Relaxed structures: SrCu3O4

In SrCu3O4, one Cu atom in 12 (site 1 of 2) was replaced by Ag, In or Sb. All runs used one cell of 32 atoms, in which the atoms and the lattice relaxed.

SrCu3O4 (Cmmm), spin-polarized, relaxed in PBEsol:
{"group": "Cmmm", "cell": {"a": 5.434, "b": 10.875, "c": 3.559}, "sites": [["Cu", "2c", 0, 0.5, 0.5], ["Cu", "4j", 0, 0.2493, 0.5], ["O", "8q", 0.25, 0.3733, 0.5], ["Sr", "2a", 0, 0, 0]]}

Ag substituting for Cu (site 1 of 2) in SrCu3O4 (Cmmm), 1 in 12, spin-polarized, relaxed in PBEsol:
{"group": "Fmm2", "cell": {"a": 10.934, "b": 21.879, "c": 7.109}, "sites": [["Ag", "4a", 0, 0, 0.1037], ["Cu", "4a", 0, 0, 0.4757], ["Cu", "8b", 0.25, 0.25, 0.4923], ["Cu", "8c", 0, 0.1254, 0.4943], ["Cu", "8c", 0, 0.1256, 0.9939], ["Cu", "16e", 0.2467, 0.1265, 0.4978], ["O", "16e", 0.1236, 0.1871, 0.4932], ["O", "16e", 0.1251, 0.0639, 0.496], ["O", "16e", 0.126, 0.1869, 0.9929], ["O", "16e", 0.1324, 0.0682, 0.0018], ["Sr", "8c", 0, 0.2499, 0.2432], ["Sr", "8d", 0.2307, 0, 0.7568]]}

In substituting for Cu (site 1 of 2) in SrCu3O4 (Cmmm), 1 in 12, spin-polarized, relaxed in PBEsol:
{"group": "Fmm2", "cell": {"a": 11.013, "b": 21.841, "c": 7.109}, "sites": [["Cu", "4a", 0, 0, 0.4772], ["Cu", "8b", 0.25, 0.25, 0.4932], ["Cu", "8c", 0, 0.1255, 0.4947], ["Cu", "8c", 0, 0.1272, 0.9976], ["Cu", "16e", 0.2481, 0.126, 0.5027], ["In", "4a", 0, 0, 0.1147], ["O", "16e", 0.1246, 0.1867, 0.4951], ["O", "16e", 0.1256, 0.0633, 0.4957], ["O", "16e", 0.1262, 0.1876, 0.9945], ["O", "16e", 0.1287, 0.0655, 0.0133], ["Sr", "8c", 0, 0.2499, 0.7448], ["Sr", "8d", 0.2257, 0, 0.7613]]}

In substituting for Cu (site 1 of 2) in SrCu3O4 (Cmmm), 1 in 12, spin-polarized, relaxed in r2SCAN (doubtful):
{"group": "Fmm2", "cell": {"a": 11.045, "b": 21.965, "c": 7.138}, "sites": [["Cu", "4a", 0, 0, 0.4798], ["Cu", "8b", 0.25, 0.25, 0.4934], ["Cu", "8c", 0, 0.1259, 0.4975], ["Cu", "8c", 0, 0.1274, 0.9952], ["Cu", "16e", 0.2486, 0.1259, 0.5023], ["In", "4a", 0, 0, 0.114], ["O", "16e", 0.1237, 0.0635, 0.4989], ["O", "16e", 0.1255, 0.1872, 0.496], ["O", "16e", 0.1262, 0.1881, 0.9928], ["O", "16e", 0.1266, 0.0657, 0.0102], ["Sr", "8c", 0, 0.2497, 0.2447], ["Sr", "8d", 0.2269, 0, 0.7619]]}

Sb substituting for Cu (site 1 of 2) in SrCu3O4 (Cmmm), 1 in 12, spin-polarized, relaxed in PBEsol:
{"group": "Fmm2", "cell": {"a": 10.987, "b": 21.843, "c": 7.218}, "sites": [["Cu", "4a", 0, 0, 0.5214], ["Cu", "8b", 0.25, 0.25, 0.0097], ["Cu", "8c", 0, 0.1255, 0.4956], ["Cu", "8c", 0, 0.1282, 0.0214], ["Cu", "16e", 0.25, 0.1257, 0.4983], ["O", "16e", 0.1219, 0.0625, 0.0029], ["O", "16e", 0.1239, 0.1868, 0.5035], ["O", "16e", 0.1261, 0.188, 0.0105], ["O", "16e", 0.1264, 0.0641, 0.4948], ["Sb", "4a", 0, 0, 0.8894], ["Sr", "8c", 0, 0.2477, 0.758], ["Sr", "8d", 0.2244, 0, 0.2445]]}

Sb substituting for Cu (site 1 of 2) in SrCu3O4 (Cmmm), 1 in 12, spin-polarized, relaxed in r2SCAN (doubtful):
{"group": "Fmm2", "cell": {"a": 11.035, "b": 21.932, "c": 7.243}, "sites": [["Cu", "4a", 0, 0, 0.5088], ["Cu", "8b", 0.25, 0.25, 0.0104], ["Cu", "8c", 0, 0.1257, 0.4959], ["Cu", "8c", 0, 0.1281, 0.0213], ["Cu", "16e", 0.2493, 0.1255, 0.4986], ["O", "16e", 0.1204, 0.062, 0.0038], ["O", "16e", 0.1252, 0.1873, 0.5053], ["O", "16e", 0.1256, 0.0636, 0.4924], ["O", "16e", 0.1266, 0.1876, 0.0121], ["Sb", "4a", 0, 0, 0.8933], ["Sr", "8c", 0, 0.2477, 0.7591], ["Sr", "8d", 0.2276, 0, 0.2423]]}
